Relaxed structures: Hg0.6875Zn0.3125Se0.0625Te0.9375/Hg0.5625Mg0.4375Te on CdTe(001)

Each layer is strained to the substrate's lattice, and an alloy is one quasirandom cell.

Bulk Hg0.6875Zn0.3125Se0.0625Te0.9375, strained in its (001) plane (11 Hg, 1 Se, 15 Te and 5 Zn atoms), relaxed in r2SCAN+rVV10:
32
Lattice="9.232 0 0 0 9.232 0 0 0 12.2966" pbc="T T T"
Hg 0.011 0.036 0.65
Hg 4.595 0.042 0.71
Zn 0.023 4.589 0.68
Hg 4.605 4.579 0.707
Te 2.179 4.578 2.231
Te 7.061 4.591 2.197
Te 2.283 0.005 2.306
Te 6.943 9.23 2.271
Hg 2.168 2.305 3.918
Hg 7.065 2.306 3.898
Hg 2.233 6.886 3.867
Hg 7.005 6.889 3.854
Te 4.613 2.314 5.351
Te 4.621 6.924 5.394
Se 0.009 2.202 5.533
Te -0.001 7.037 5.579
Zn 0.025 0.146 6.931
Hg 4.571 0.026 7.006
Hg 0.028 4.533 6.991
Hg 4.569 4.601 6.968
Te 7.047 0.129 8.447
Te 6.912 4.494 8.53
Te 2.172 0.017 8.551
Te 2.308 4.607 8.635
Hg 6.979 6.955 9.95
Zn 2.278 2.289 9.987
Zn 6.957 2.29 9.981
Zn 2.272 6.945 9.981
Te 4.619 2.294 11.312
Te 0.001 2.418 11.416
Te 4.519 6.939 11.402
Te 0.112 6.817 11.514

A superlattice of the two layers (31 Hg, 11 Mg, 2 Se, 46 Te and 6 Zn atoms), relaxed in r2SCAN:
96
Lattice="9.232 0 0 0 9.232 0 0 0 37.8385" pbc="T T T"
Hg 9.226 9.227 0.61
Hg 4.616 0.018 0.721
Zn 0.01 4.61 0.702
Hg 4.626 4.604 0.766
Te 2.175 4.592 2.235
Te 7.077 4.587 2.255
Te 2.271 9.217 2.266
Te 6.958 9.222 2.29
Hg 2.167 2.289 3.89
Hg 7.075 2.289 3.92
Hg 2.233 6.892 3.876
Hg 7.014 6.893 3.885
Te 4.604 2.307 5.348
Te 4.618 6.927 5.404
Se 0.026 2.197 5.538
Te 0.011 7.037 5.598
Zn 0.029 0.144 6.936
Hg 4.569 0.028 7.014
Hg 0.031 4.524 7.003
Hg 4.566 4.596 6.965
Te 7.05 0.127 8.445
Te 6.911 4.496 8.535
Te 2.17 0.016 8.555
Te 2.311 4.608 8.646
Zn 2.275 2.285 9.985
Zn 6.962 2.286 9.977
Zn 2.268 6.949 9.985
Hg 6.981 6.958 9.963
Te 4.619 2.275 11.296
Te 0.002 2.407 11.423
Te 4.514 6.958 11.405
Te 0.115 6.83 11.533
Hg 0.016 0.042 12.993
Hg 4.587 0.052 13.033
Zn 0.026 4.587 12.971
Hg 4.6 4.573 12.956
Te 7.039 4.578 14.449
Te 2.198 4.555 14.505
Te 6.931 0.021 14.601
Te 2.289 0.033 14.661
Hg 2.294 6.86 16.131
Hg 6.935 6.865 16.102
Hg 7.036 2.343 16.221
Hg 2.191 2.342 16.287
Te 4.623 6.868 17.744
Te 4.631 2.348 17.759
Se 9.21 2.338 17.823
Te 9.22 6.927 17.762
Hg 9.221 0.077 19.32
Hg 4.62 9.225 19.323
Mg 4.626 4.604 19.357
Hg 9.21 4.586 19.354
Te 2.333 4.649 20.928
Te 2.301 0.002 20.957
Te 6.926 0.004 20.986
Te 6.883 4.6 20.975
Mg 6.929 2.304 22.534
Mg 2.293 6.931 22.533
Mg 6.933 6.916 22.524
Hg 2.323 2.334 22.565
Te 9.198 2.348 24.146
Te 4.615 6.873 24.078
Te 9.228 6.871 24.099
Te 4.669 2.344 24.158
Mg 4.627 4.632 25.745
Hg 4.631 9.205 25.708
Hg 9.223 9.216 25.709
Mg 9.222 4.624 25.754
Te 2.312 4.612 27.285
Te 6.921 4.665 27.321
Te 2.312 9.227 27.327
Te 6.925 9.204 27.368
Hg 2.316 2.31 28.946
Hg 6.911 2.323 28.944
Hg 2.316 6.913 28.948
Mg 6.908 6.918 28.95
Te 9.2 6.936 30.527
Te 4.613 2.317 30.602
Te 9.23 2.309 30.569
Te 4.648 6.9 30.567
Mg 4.613 4.623 32.16
Hg 9.212 4.636 32.175
Hg 4.62 9.215 32.215
Hg 9.226 9.224 32.19
Te 2.336 4.676 33.746
Te 6.868 4.625 33.784
Te 2.293 9.197 33.842
Te 6.939 9.218 33.876
Mg 6.954 2.34 35.351
Hg 2.292 2.354 35.369
Mg 2.291 6.893 35.423
Mg 6.938 6.885 35.401
Te 4.658 2.319 36.927
Te 4.621 6.912 36.941
Te 9.205 2.44 36.994
Te 9.225 6.775 36.983
